Relaxed structures from a DFT study of interstitial O near the interface of amorphous Al2O3 on amorphous InGaZnO4

They can include metastable forms and reference structures, such as a clean host or a free molecule. Learned potentials proposed many of the starting structures, and made any amorphous part.

A periodic cell (Al52Ga20In20O159Zn20, charge +2), relaxed in r2SCAN:
271
Lattice="11 0 0 0 11 0 0 0 25.6374" pbc="T T T"
O 7.596 9.477 0.228
O 0.331 9.914 0.288
Ga 8.32 3.86 0.389
In 2.625 3.946 0.519
Zn 6.958 0.245 0.687
Zn 3.594 0.539 0.696
O 5.733 7.177 0.674
Ga 5.716 5.299 1.111
In 3.604 7.511 1.081
In 9.435 9.106 1.075
O 5.891 3.239 1.184
O 8.98 5.414 1.179
In 10.983 6.163 1.22
O 1.424 7.717 1.154
O 3.866 5.386 1.349
O 9.119 2.72 1.617
O 3.38 9.805 1.599
O 3.126 2.2 1.659
Zn 0.029 2.902 1.666
O 0.445 0.99 1.775
Zn 1.508 9.616 1.884
O 0.957 4.482 2.209
O 5.847 0.303 2.357
O 8.821 10.636 2.462
Ga 5.82 2.135 2.589
O 9.671 7.593 2.578
O 6.403 5.545 2.908
Zn 8.474 5.876 3.039
Ga 10.398 0.309 3.111
O 4.311 7.691 3.101
Ga 2.86 2.032 3.453
Zn 8.87 2.886 3.521
O 0.434 9.746 3.53
In 4.307 9.877 3.492
O 1.047 6.723 3.74
O 7.177 2.111 3.848
O 4.612 2.703 3.907
Zn 4.977 4.707 3.996
Ga 1.342 4.876 4.003
Ga 10.754 8.014 4.018
In 7.395 10.928 4.127
O 2.954 0.367 4.165
O 9.389 4.548 4.285
Zn 2.874 7.128 4.267
In 6.045 7.317 4.309
O 1.651 3.007 4.388
O 10.117 1.478 4.502
O 6.062 9.377 4.452
O 3.205 5.201 4.608
O 7.949 6.875 5.01
Zn 1.65 10.22 5.049
O 2.977 8.835 5.133
Ga 5.696 2.414 5.519
O 8.78 10.062 5.475
O 6.158 4.234 5.586
Zn 0.121 2.952 5.667
O 10.661 8.136 5.824
O 6.547 0.871 5.928
O 0.843 4.903 5.925
In 8.319 4.97 5.987
O 5.072 6.819 6.147
In 2.78 4.057 6.419
In 9.767 0.552 6.49
O 4.121 2.342 6.613
In 8.659 8.245 6.607
O 0.829 10.76 6.726
Zn 0.28 6.523 6.758
In 3.864 8.274 6.948
O 9.694 2.649 7.029
Zn 2.708 0.924 7.116
O 1.478 2.531 7.198
Zn 5.663 5.365 7.346
O 4.118 10.379 7.325
O 9.396 6.288 7.412
O 1.739 7.666 7.603
In 6.319 10.804 7.656
O 7.42 4.429 7.809
O 7.012 8.798 7.79
Ga 0.781 9.271 7.849
O 8.404 0.405 8.123
O 4 4.519 8.087
In 8.058 2.531 8.518
O 6.05 1.862 8.642
Ga 4.383 2.681 8.568
O 10.081 9.036 8.587
In 0.204 3.043 8.798
Zn 8.524 5.5 9.043
O 3.292 1.145 9.124
O 4.162 8.299 9.071
O 5.899 6.1 9.228
Ga 3.837 10.2 9.232
O 1.908 9.74 9.327
O 10.906 1.104 9.513
Zn 2.204 7.617 9.576
In 6.287 8.143 9.649
O 9.397 3.795 9.659
O 5.669 10.364 9.803
O 1.646 3.882 10.026
In 9.322 10.906 9.967
Zn 1.596 0.493 10.095
Ga 9.948 7.894 10.1
Ga 4.595 5.255 10.207
O 8.278 7.059 10.212
O 0.444 6.908 10.335
O 4.494 3.389 10.386
Zn 6.08 1.229 10.543
O 8.027 1.48 10.571
O 3.138 6.377 10.731
Ga 2.845 2.976 11.186
O 9.723 9.351 11.271
In 1.167 5.338 11.574
O 2.133 1.377 11.68
In 9.135 2.806 11.728
O 3.369 9.343 11.781
O 5.387 5.872 11.929
Zn 7.481 6.278 11.945
Ga 4.196 7.487 11.919
O 5.88 8.43 11.937
O 5.18 1.195 12.212
O 10.873 3.717 12.258
O 8.096 4.542 12.37
Zn 4.985 10.296 12.376
O 2.809 4.225 12.531
O 10.097 1.063 12.735
Ga 0.916 1.222 13.033
Ga 9.773 8.911 13.066
O 8.279 7.722 13.19
Ga 2.275 9.104 13.284
Zn 4.347 4.903 13.377
O 0.53 8.268 13.371
O 3.255 7.333 13.464
Ga 5.91 2.02 13.64
O 0.583 5.618 13.603
O 7.768 2.186 13.711
Ga 6.677 8.419 13.757
O 1.506 10.723 13.892
O 5.854 3.836 13.955
Al 7.731 4.065 14.039
O 6.228 10.174 14.035
Al 0.039 4.018 14.069
O 0.997 2.533 14.27
O 9.45 9.918 14.548
Al 0.636 6.989 14.616
In 9.268 1.043 14.751
O 9.403 3.835 14.814
O 7.432 5.578 15.014
O 3.102 9.22 15.062
O 5.715 7.599 15.205
O 5.302 1.448 15.326
O 4.113 5.681 15.299
Al 3.639 7.498 15.289
O 10.186 7.23 15.566
Al 1.928 10.414 15.637
Al 6.157 10.921 15.641
O 1.966 6.774 15.706
O 3.046 3.396 15.798
Al 5.802 5.683 15.819
Al 1.379 2.523 16.041
O 0.645 4.273 16.017
Al 8.629 6.478 16.015
Al 9.799 8.967 16.014
Al 2.436 5.047 16.05
O 7.8 0.304 16.191
O 2.191 0.992 16.272
O 8.163 8.229 16.335
O 0.429 9.656 16.35
O 10.504 1.888 16.368
Al 4.569 2.747 16.368
Al 9.781 3.57 16.637
O 5.726 4.079 16.742
O 5.508 9.747 16.774
Al 6.485 8.205 16.91
O 8.06 2.806 17.203
O 8.908 5.146 17.177
O 3.946 7.651 17.256
O 6.621 6.366 17.36
Al 7.257 4.315 17.61
O 2.692 10.154 17.644
Al 7.886 1.151 17.747
O 2.502 5.205 17.827
Al 4.155 9.3 17.813
O 4.241 1.894 17.86
O 1.501 2.585 18.033
Al 2.58 1.043 18.105
Al 0.948 9.587 18.064
Al 2.722 6.871 18.309
O 10.298 3.517 18.474
O 1.368 7.952 18.537
O 6.466 0.55 18.619
Al 1.151 4.306 18.635
O 10.182 9.105 18.577
O 9.325 0.811 18.709
Al 10.87 1.807 18.683
O 6.715 8.482 18.685
O 0.855 0.216 18.825
O 0.115 5.757 18.866
Al 7.19 6.782 19.131
Al 9.446 5.051 19.19
Al 10.686 7.452 19.247
O 7.467 4.711 19.329
O 8.932 6.837 19.307
Al 5.044 1.506 19.397
O 4.516 9.324 19.595
Al 6.359 9.951 19.74
Al 9.471 10.323 19.657
O 3.275 0.888 19.854
O 3.462 6.731 19.919
O 5.794 2.813 20.421
O 1.861 4.262 20.355
O 5.957 6.375 20.352
O 0.443 1.944 20.456
O 7.97 10.132 20.466
Al 0.979 0.223 20.716
Al 4.839 7.758 20.717
O 5.481 0.308 20.794
Al 6.171 4.606 20.786
O 9.821 4.791 20.921
O 2.057 9.769 20.858
Al 3.74 10.476 20.915
Al 2.963 5.481 21.047
O 0.132 7.51 20.977
O 10.432 10.415 21.095
O 8.128 1.966 21.256
O 6.181 8.772 21.438
Al 1.282 3.022 21.506
Al 6.414 1.546 21.743
O 4.387 4.617 21.672
Al 0.096 5.838 21.78
Al 1.682 8.208 21.783
O 3.618 8.227 22.007
O 1.835 6.305 22.141
Al 7.571 9.626 22.109
O 7.251 4.839 22.308
O 8.744 2.507 22.417
Al 9.016 4.408 22.45
O 1.01 0.502 22.537
O 2.697 2.497 22.525
O 0.399 4.006 22.668
O 3.878 10.952 22.745
O 6.899 0.097 22.943
Al 4.171 3.393 22.933
Al 10.62 10.273 22.882
O 9.05 9.13 22.998
O 5.684 2.458 23.102
O 9.812 6.017 23.067
Al 2.486 0.875 23.312
O 0.764 8.873 23.285
O 5.044 6.413 23.632
Al 4.155 7.882 23.635
Al 6.609 5.75 23.713
Al 9.292 7.527 23.781
Al 5.331 10.789 23.767
Al 8.879 1.812 24.091
O 7.6 7.168 24.19
O 10.073 0.536 24.277
O 5.361 9.094 24.269
O 9.379 3.633 24.356
Al 0.181 3.953 24.388
O 4.11 3.471 24.7
O 2.838 8.03 24.765
O 2.2 0.523 24.974
Al 5.766 2.646 25.022
Al 1.065 8.403 25.031
O 6.741 4.622 25.118
O 5.224 0.816 25.223
O 7.535 1.941 25.208
O 10.286 7.685 25.246
Al 6.582 8.214 25.216
O 1.051 5.179 25.256
O 0.664 2.579 25.371
Al 0.521 0.736 25.559

A periodic cell (Al52Ga20In20O159Zn20, charge +2), relaxed in r2SCAN:
271
Lattice="11 0 0 0 11 0 0 0 25.6374" pbc="T T T"
O 7.607 9.502 0.248
O 0.334 9.926 0.276
Ga 8.335 3.805 0.355
In 2.624 3.955 0.515
Zn 6.995 0.271 0.72
Zn 3.588 0.541 0.705
O 5.745 7.191 0.698
Ga 5.725 5.301 1.12
In 3.612 7.514 1.097
In 9.448 9.111 1.072
O 5.871 3.228 1.194
O 9.013 5.363 1.157
In 10.997 6.163 1.205
O 1.432 7.728 1.166
O 3.874 5.389 1.36
O 9.134 2.715 1.637
O 3.383 9.811 1.613
O 3.119 2.205 1.662
Zn 0.043 2.907 1.659
O 0.448 0.989 1.766
Zn 1.507 9.638 1.88
O 0.969 4.487 2.205
O 5.858 0.302 2.385
O 8.818 10.646 2.461
Ga 5.817 2.135 2.603
O 9.662 7.58 2.567
O 6.416 5.544 2.913
Zn 8.48 5.857 3.007
Ga 10.396 0.32 3.104
O 4.318 7.692 3.115
Ga 2.857 2.034 3.454
Zn 8.875 2.887 3.534
O 0.421 9.746 3.521
In 4.306 9.882 3.508
O 1.045 6.724 3.742
O 7.175 2.127 3.86
O 4.606 2.709 3.915
Zn 4.974 4.713 3.991
Ga 1.342 4.879 4.001
Ga 10.745 8.01 4.008
In 7.392 10.931 4.133
O 2.946 0.372 4.175
O 9.389 4.558 4.279
Zn 2.871 7.131 4.268
In 6.053 7.322 4.315
O 1.648 3.011 4.388
O 10.121 1.482 4.503
O 6.057 9.381 4.478
O 3.204 5.206 4.609
O 7.952 6.886 5.02
Zn 1.635 10.217 5.041
O 2.968 8.839 5.133
Ga 5.697 2.422 5.523
O 8.781 10.067 5.475
O 6.153 4.244 5.589
Zn 0.126 2.953 5.671
O 10.66 8.138 5.815
O 6.547 0.878 5.931
O 0.842 4.905 5.924
In 8.321 4.984 5.982
O 5.069 6.82 6.148
In 2.779 4.063 6.419
In 9.769 0.554 6.49
O 4.12 2.348 6.614
In 8.664 8.252 6.61
O 0.83 10.763 6.724
Zn 0.281 6.528 6.752
In 3.863 8.276 6.945
O 9.697 2.651 7.028
Zn 2.707 0.924 7.108
O 1.481 2.536 7.202
Zn 5.665 5.366 7.342
O 4.116 10.379 7.321
O 9.401 6.291 7.414
O 1.739 7.669 7.599
In 6.318 10.802 7.65
O 7.423 4.433 7.801
O 7.013 8.799 7.787
Ga 0.783 9.275 7.847
O 8.404 0.406 8.121
O 3.999 4.524 8.091
In 8.057 2.531 8.51
O 6.048 1.865 8.633
Ga 4.378 2.679 8.566
O 10.08 9.034 8.576
In 0.202 3.045 8.798
Zn 8.525 5.5 9.04
O 3.292 1.143 9.122
O 4.161 8.298 9.068
O 5.899 6.098 9.221
Ga 3.835 10.199 9.228
O 1.906 9.74 9.327
O 10.906 1.105 9.508
Zn 2.199 7.615 9.572
In 6.286 8.144 9.643
O 9.392 3.795 9.658
O 5.668 10.363 9.795
O 1.64 3.877 10.036
In 9.321 10.911 9.966
Zn 1.597 0.496 10.091
Ga 9.949 7.892 10.088
Ga 4.587 5.252 10.192
O 8.277 7.06 10.205
O 0.441 6.904 10.332
O 4.492 3.388 10.382
Zn 6.077 1.226 10.526
O 8.022 1.482 10.564
O 3.134 6.375 10.723
Ga 2.849 2.975 11.19
O 9.728 9.351 11.258
In 1.166 5.336 11.577
O 2.131 1.378 11.681
In 9.121 2.807 11.728
O 3.371 9.339 11.771
O 5.387 5.87 11.916
Zn 7.476 6.287 11.937
Ga 4.197 7.484 11.907
O 5.88 8.427 11.927
O 5.175 1.192 12.191
O 10.849 3.728 12.267
O 8.1 4.556 12.373
Zn 4.988 10.292 12.368
O 2.811 4.224 12.532
O 10.089 1.06 12.717
Ga 0.907 1.217 13.026
Ga 9.772 8.911 13.051
O 8.276 7.728 13.179
Ga 2.27 9.094 13.267
Zn 4.345 4.918 13.376
O 0.526 8.257 13.361
O 3.26 7.322 13.454
Ga 5.917 2.027 13.606
O 0.591 5.611 13.605
O 7.774 2.198 13.69
Ga 6.674 8.418 13.754
O 5.852 3.84 13.933
O 1.483 10.705 13.87
Al 7.723 4.079 14.04
O 6.235 10.176 14.021
Al 0.022 4.022 14.084
O 0.957 2.522 14.271
O 9.45 9.924 14.53
Al 0.636 6.984 14.614
In 9.273 1.054 14.741
O 9.384 3.839 14.832
O 7.419 5.593 15.007
O 3.094 9.218 15.042
O 5.707 7.61 15.2
O 5.31 1.455 15.283
O 4.113 5.684 15.304
Al 3.643 7.503 15.283
O 10.175 7.216 15.548
Al 1.903 10.393 15.614
Al 6.158 10.93 15.624
O 1.968 6.78 15.704
O 3.036 3.39 15.791
Al 5.802 5.701 15.834
Al 1.359 2.527 16.037
O 0.641 4.28 16.009
Al 2.432 5.048 16.046
Al 8.62 6.471 16.017
Al 9.793 8.953 15.979
O 7.801 0.327 16.176
O 2.119 0.971 16.249
Al 4.568 2.738 16.336
O 8.167 8.233 16.33
O 0.417 9.625 16.345
O 10.474 1.9 16.393
Al 9.752 3.58 16.663
O 5.721 4.082 16.73
O 5.507 9.755 16.757
Al 6.493 8.228 16.92
O 8.89 5.153 17.188
O 8.041 2.813 17.274
O 3.955 7.669 17.268
O 6.603 6.404 17.366
O 2.683 10.135 17.623
O 4.221 1.757 17.743
Al 7.21 4.303 17.679
Al 7.893 1.138 17.751
O 2.498 5.213 17.824
Al 4.168 9.323 17.818
O 1.506 2.581 18.021
Al 2.554 1.01 18.063
Al 0.946 9.57 18.059
Al 2.745 6.872 18.317
O 10.305 3.528 18.486
O 6.479 0.485 18.596
O 1.38 7.942 18.556
O 10.205 9.107 18.614
O 9.322 0.821 18.743
Al 10.876 1.809 18.674
Al 1.171 4.295 18.653
O 6.767 8.531 18.697
O 0.861 0.207 18.812
O 0.138 5.741 18.951
Al 7.233 6.822 19.131
Al 9.449 5.066 19.23
Al 5.026 1.409 19.288
O 7.509 4.865 19.335
O 8.981 6.876 19.339
Al 10.719 7.455 19.286
O 5.604 3.081 19.623
O 4.554 9.391 19.612
Al 9.491 10.325 19.677
O 3.296 0.867 19.814
Al 6.401 9.991 19.784
O 3.503 6.735 19.919
O 1.931 4.223 20.341
O 0.47 1.931 20.445
O 6.006 6.482 20.391
O 7.999 10.227 20.535
Al 1.005 0.207 20.71
O 6.615 2.952 20.692
Al 4.847 7.81 20.729
O 5.563 0.508 20.834
Al 6.245 4.76 20.85
O 2.099 9.765 20.867
Al 3.774 10.524 20.935
O 9.78 4.719 20.966
Al 3.018 5.456 21.033
O 0.151 7.479 21.023
O 10.47 10.391 21.101
O 6.174 8.869 21.441
Al 1.339 2.993 21.494
O 4.465 4.576 21.644
Al 0.086 5.767 21.83
Al 1.712 8.192 21.802
Al 6.692 1.578 21.931
O 3.633 8.204 22.03
O 1.86 6.267 22.118
Al 7.609 9.611 22.147
O 8.348 2.33 22.371
Al 8.913 4.198 22.44
O 7.27 4.941 22.371
O 1.041 0.505 22.528
O 2.75 2.475 22.508
O 0.465 3.974 22.651
O 3.901 10.932 22.752
Al 4.205 3.385 22.941
Al 10.647 10.27 22.889
O 6.964 0.063 23.016
O 9.09 9.092 22.997
O 9.849 5.963 23.121
O 5.659 2.397 23.156
Al 2.512 0.871 23.315
O 0.801 8.877 23.293
O 5.059 6.415 23.661
Al 4.173 7.881 23.66
Al 6.635 5.787 23.782
Al 9.323 7.485 23.79
Al 5.35 10.8 23.781
Al 8.822 1.783 23.985
O 10.073 0.544 24.24
O 7.624 7.201 24.238
O 9.379 3.588 24.285
O 5.375 9.101 24.282
Al 0.169 3.965 24.362
O 4.112 3.487 24.707
O 2.852 8.031 24.782
O 2.202 0.536 24.975
Al 5.751 2.628 25.05
Al 1.081 8.409 25.04
O 7.552 1.957 25.229
O 6.758 4.636 25.159
O 1.055 5.181 25.242
Al 6.592 8.241 25.249
O 5.233 0.802 25.255
O 10.307 7.685 25.258
O 0.655 2.596 25.366
Al 0.51 0.754 25.538

A periodic cell (Al52Ga20In20O159Zn20), relaxed in r2SCAN:
271
Lattice="11 0 0 0 11 0 0 0 25.6374" pbc="T T T"
O 7.563 9.497 0.231
O 0.263 9.928 0.241
Ga 8.291 3.764 0.324
In 2.545 3.966 0.53
Zn 6.938 0.268 0.695
Zn 3.534 0.555 0.695
O 5.699 7.202 0.687
Ga 5.678 5.315 1.1
O 8.953 5.34 1.109
In 3.562 7.528 1.094
O 1.372 7.733 1.145
In 9.399 9.096 1.063
O 5.83 3.242 1.195
In 10.933 6.154 1.19
O 3.823 5.404 1.329
O 9.072 2.672 1.618
O 3.335 9.82 1.601
O 0.397 0.97 1.749
O 3.064 2.212 1.658
Zn 10.976 2.893 1.658
Zn 1.456 9.659 1.845
O 0.918 4.474 2.195
O 5.815 0.293 2.359
O 9.633 7.551 2.546
O 8.787 10.607 2.468
Ga 5.795 2.124 2.589
O 6.383 5.559 2.883
Zn 8.437 5.819 2.974
Ga 10.361 0.303 3.1
O 4.289 7.703 3.099
Ga 2.838 2.029 3.455
Zn 8.852 2.881 3.524
O 0.393 9.731 3.503
In 4.27 9.881 3.496
O 1.043 6.717 3.711
O 7.16 2.091 3.832
O 4.589 2.686 3.904
Zn 4.981 4.697 3.999
Ga 1.325 4.874 3.988
Ga 10.728 7.984 3.982
In 7.376 10.921 4.14
O 2.903 0.36 4.162
O 9.352 4.557 4.265
Zn 2.866 7.119 4.281
In 6.031 7.324 4.3
O 1.619 3.006 4.372
O 10.097 1.469 4.493
O 6.026 9.388 4.462
O 3.194 5.189 4.576
O 7.928 6.896 5.009
Zn 1.599 10.19 5.038
O 2.953 8.835 5.132
Ga 5.71 2.42 5.516
O 6.172 4.227 5.542
O 8.768 10.06 5.482
Zn 0.116 2.952 5.675
O 10.656 8.126 5.782
O 6.579 0.885 5.942
O 0.841 4.908 5.909
In 8.277 4.989 5.975
O 5.051 6.819 6.124
In 2.783 4.051 6.398
In 9.767 0.543 6.497
O 4.132 2.329 6.59
In 8.669 8.239 6.608
Zn 0.283 6.534 6.749
O 0.825 10.751 6.728
In 3.876 8.29 6.938
O 9.709 2.626 7.025
Zn 2.73 0.929 7.099
O 1.486 2.524 7.18
O 4.137 10.395 7.304
Zn 5.646 5.39 7.376
O 9.402 6.297 7.394
O 1.746 7.676 7.603
In 6.345 10.816 7.671
O 7.424 4.428 7.802
O 7.025 8.804 7.796
Ga 0.809 9.286 7.881
O 3.995 4.51 8.036
O 8.427 0.403 8.148
In 8.083 2.549 8.514
O 6.071 1.874 8.631
Ga 4.404 2.71 8.552
O 10.107 9.031 8.591
In 0.25 3.044 8.813
Zn 8.534 5.505 9.033
O 4.188 8.323 9.046
O 3.32 1.165 9.112
Ga 3.866 10.219 9.212
O 5.925 6.107 9.262
O 1.944 9.758 9.335
O 10.941 1.102 9.521
O 9.441 3.802 9.639
Zn 2.258 7.605 9.574
In 6.301 8.139 9.657
O 5.685 10.391 9.807
O 1.734 3.872 9.99
In 9.348 10.923 9.996
Zn 1.636 0.51 10.107
Ga 9.992 7.883 10.101
O 8.32 7.062 10.214
Ga 4.698 5.268 10.332
O 0.494 6.907 10.346
O 4.561 3.4 10.375
Zn 6.104 1.272 10.542
O 8.06 1.505 10.581
O 3.207 6.399 10.751
Ga 2.906 2.976 11.194
O 9.786 9.352 11.271
In 1.253 5.32 11.563
O 2.202 1.366 11.693
In 9.205 2.836 11.718
O 3.387 9.342 11.814
O 5.905 8.475 11.926
O 5.451 5.918 12.002
Zn 7.536 6.262 11.954
Ga 4.237 7.494 11.961
O 5.222 1.213 12.223
O 10.991 3.669 12.19
O 8.138 4.523 12.376
Zn 5.006 10.317 12.353
O 2.884 4.227 12.513
O 10.141 1.065 12.745
Ga 0.962 1.236 13.034
Ga 9.82 8.903 13.062
O 8.313 7.737 13.18
Ga 2.304 9.098 13.318
Zn 4.389 4.884 13.436
O 0.567 8.245 13.403
O 3.292 7.339 13.503
O 0.653 5.59 13.61
Ga 5.962 2.02 13.661
O 7.818 2.168 13.746
Ga 6.702 8.426 13.735
O 1.528 10.722 13.913
O 5.905 3.818 13.985
Al 0.109 3.973 13.964
Al 7.78 4.055 14.041
O 6.255 10.182 14.024
O 1.077 2.531 14.286
O 9.517 9.912 14.54
Al 0.678 6.948 14.633
In 9.317 1.039 14.77
O 9.506 3.818 14.773
O 7.487 5.581 15.02
O 3.126 9.219 15.102
O 5.758 7.637 15.2
Al 3.687 7.503 15.319
O 5.363 1.439 15.357
O 4.184 5.694 15.358
O 10.228 7.199 15.591
Al 6.192 10.903 15.633
O 2.01 6.758 15.731
Al 1.956 10.417 15.655
O 3.131 3.398 15.815
Al 5.88 5.702 15.868
Al 1.473 2.502 16.04
Al 9.849 8.953 15.997
O 0.725 4.245 16.107
Al 2.506 5.042 16.075
Al 8.656 6.466 16.057
O 7.85 0.178 16.199
O 2.317 0.981 16.279
O 8.23 8.238 16.347
O 10.624 1.835 16.396
Al 4.653 2.751 16.39
O 0.46 9.658 16.384
Al 9.915 3.549 16.577
O 5.837 4.068 16.745
O 5.529 9.766 16.796
Al 6.557 8.267 16.917
O 8.173 2.665 16.956
O 8.918 5.076 17.163
O 3.962 7.665 17.297
O 6.636 6.486 17.353
Al 7.392 4.096 17.574
Al 7.942 1.089 17.711
O 2.722 10.148 17.7
Al 4.191 9.306 17.846
O 4.339 1.937 17.912
O 2.584 5.201 17.851
O 1.604 2.543 18.048
Al 2.684 1.042 18.12
Al 0.969 9.561 18.099
Al 2.737 6.874 18.331
O 10.409 3.471 18.427
Al 10.936 1.756 18.615
Al 1.219 4.276 18.595
O 1.362 7.926 18.56
O 10.171 9.052 18.617
O 6.525 0.589 18.655
O 9.355 0.792 18.718
O 6.801 8.567 18.716
O 0.869 0.18 18.846
O 0.162 5.724 18.867
Al 7.154 6.836 19.131
Al 9.582 4.939 19.213
O 8.058 3.825 19.292
O 6.918 4.788 19.278
O 8.893 6.667 19.321
Al 10.674 7.397 19.277
Al 5.124 1.547 19.48
O 4.558 9.362 19.633
Al 9.478 10.3 19.67
Al 6.393 10.011 19.8
O 3.35 0.899 19.869
O 3.429 6.766 19.965
O 1.885 4.251 20.337
O 0.457 1.925 20.441
O 5.918 6.472 20.398
O 7.994 10.215 20.54
O 5.86 2.837 20.552
Al 0.965 0.208 20.729
Al 4.811 7.822 20.768
O 5.567 0.372 20.878
Al 5.954 4.675 20.899
O 2.07 9.777 20.863
Al 3.762 10.507 20.947
O 9.836 4.695 20.979
O 0.079 7.472 21.005
Al 2.889 5.518 21.076
O 10.439 10.38 21.102
Al 1.294 3.017 21.478
O 6.176 8.834 21.487
O 4.295 4.635 21.721
Al 6.552 1.694 21.848
Al 1.638 8.198 21.783
Al 0.045 5.798 21.863
O 3.591 8.257 22.037
O 1.798 6.32 22.192
Al 7.573 9.656 22.16
O 8.227 2.366 22.262
O 7.145 4.886 22.299
Al 8.829 4.205 22.374
O 0.985 0.481 22.549
O 2.687 2.448 22.496
O 0.498 4.008 22.675
O 3.866 10.95 22.767
Al 10.59 10.262 22.889
O 6.963 0.137 23.037
Al 4.097 3.381 22.966
O 9.039 9.102 23.012
O 9.748 5.957 23.103
O 5.586 2.441 23.171
Al 2.458 0.858 23.317
O 0.743 8.871 23.285
O 5.019 6.457 23.647
Al 6.573 5.779 23.74
Al 4.129 7.921 23.659
Al 9.26 7.485 23.779
Al 5.332 10.839 23.772
Al 8.68 1.742 23.88
O 9.979 0.552 24.196
O 9.302 3.557 24.199
O 7.567 7.184 24.219
Al 0.088 3.947 24.348
O 5.34 9.137 24.281
O 4.022 3.487 24.726
O 2.81 8.061 24.784
O 2.136 0.546 24.979
Al 1.027 8.405 25.025
Al 5.693 2.665 25.05
O 6.682 4.619 25.115
O 7.49 1.974 25.2
O 0.969 5.168 25.239
O 10.252 7.677 25.242
Al 6.542 8.237 25.226
O 5.182 0.828 25.253
O 0.567 2.589 25.362
Al 0.428 0.759 25.513
